Relaxed crystal structures

Hf8B16H (P3m1), relaxed in r2SCAN:
{"group": "P3m1", "cell": {"a": 6.294, "c": 6.98}, "sites": [["Hf", "1a", 0, 0, 0], ["Hf", "3d", 0.503, 0.497, -0.0015], ["Hf", "1a", 0, 0, 0.5006], ["Hf", "3d", 0.5002, 0.4998, 0.4993], ["B", "1b", "1/3", "2/3", 0.2563], ["B", "1c", "2/3", "1/3", 0.25], ["B", "3d", 0.1648, 0.8352, 0.2544], ["B", "3d", 0.8335, 0.1665, 0.25], ["B", "1b", "1/3", "2/3", 0.7418], ["B", "1c", "2/3", "1/3", 0.7486], ["B", "3d", 0.1671, 0.8329, 0.7499], ["B", "3d", 0.8334, 0.1666, 0.7485], ["H", "1b", "1/3", "2/3", 0.0557]]}

Hf4Mo4B16H (P3m1), relaxed in r2SCAN:
{"group": "P3m1", "cell": {"a": 6.233, "c": 6.693}, "sites": [["Hf", "1a", 0, 0, 0], ["Hf", "3d", 0.5029, 0.4971, -0.0018], ["Mo", "1a", 0, 0, 0.4994], ["Mo", "3d", 0.508, 0.492, 0.4992], ["B", "1b", "1/3", "2/3", 0.2743], ["B", "1c", "2/3", "1/3", 0.2529], ["B", "3d", 0.1637, 0.8363, 0.2645], ["B", "3d", 0.8335, 0.1665, 0.2556], ["B", "1b", "1/3", "2/3", 0.7338], ["B", "1c", "2/3", "1/3", 0.7475], ["B", "3d", 0.167, 0.833, 0.743], ["B", "3d", 0.8336, 0.1664, 0.7454], ["H", "1b", "1/3", "2/3", 0.078]]}

HfVB4 (Immm), relaxed in r2SCAN:
{"group": "Immm", "cell": {"a": 3.069, "b": 5.288, "c": 6.627}, "sites": [["Hf", "2a", 0, 0, 0], ["V", "2c", 0.5, 0.5, 0], ["B", "8l", 0, 0.334, 0.2478]]}

HfTaB4 (Cmcm), relaxed in r2SCAN:
{"group": "Cmcm", "cell": {"a": 6.768, "b": 6.222, "c": 5.39}, "sites": [["Hf", "4c", 0, 0.1248, 0.25], ["Ta", "4c", 0, 0.6266, 0.25], ["B", "16h", 0.2499, 0.1247, 0.5831]]}

HfNbB4 (Cmcm), relaxed in r2SCAN:
{"group": "Cmcm", "cell": {"a": 6.802, "b": 6.232, "c": 5.401}, "sites": [["Hf", "4c", 0, 0.1251, 0.25], ["Nb", "4c", 0, 0.6267, 0.25], ["B", "16h", 0.2497, 0.1247, 0.583]]}

HfTaB4 (R-3m), relaxed in r2SCAN:
{"group": "R-3m", "cell": {"a": 3.09, "c": 42.735}, "sites": [["Hf", "6c", 0, 0, 0.0409], ["Ta", "6c", 0, 0, 0.1207], ["B", "6c", 0, 0, 0.3334], ["B", "6c", 0, 0, 0.4158], ["B", "6c", 0, 0, 0.2514], ["B", "6c", 0, 0, 0.1735]]}

HfTaB4 (R3m), relaxed in r2SCAN:
{"group": "R3m", "cell": {"a": 3.099, "c": 63.011}, "sites": [["Ta", "3a", 0, 0, 0], ["Hf", "3a", 0, 0, 0.054], ["Ta", "3a", 0, 0, 0.1076], ["Hf", "3a", 0, 0, 0.1614], ["Hf", "3a", 0, 0, 0.217], ["Ta", "3a", 0, 0, 0.271], ["B", "3a", 0, 0, 0.3595], ["B", "3a", 0, 0, 0.6924], ["B", "3a", 0, 0, 0.4146], ["B", "3a", 0, 0, 0.748], ["B", "3a", 0, 0, 0.4672], ["B", "3a", 0, 0, 0.8007], ["B", "3a", 0, 0, 0.5227], ["B", "3a", 0, 0, 0.856], ["B", "3a", 0, 0, 0.5785], ["B", "3a", 0, 0, 0.9115], ["B", "3a", 0, 0, 0.3068], ["B", "3a", 0, 0, 0.9642]]}

HfNbB4 (R-3m), relaxed in r2SCAN:
{"group": "R-3m", "cell": {"a": 3.098, "c": 42.851}, "sites": [["Hf", "6c", 0, 0, 0.0408], ["Nb", "6c", 0, 0, 0.1205], ["B", "6c", 0, 0, 0.3334], ["B", "6c", 0, 0, 0.4154], ["B", "6c", 0, 0, 0.2517], ["B", "6c", 0, 0, 0.1732]]}
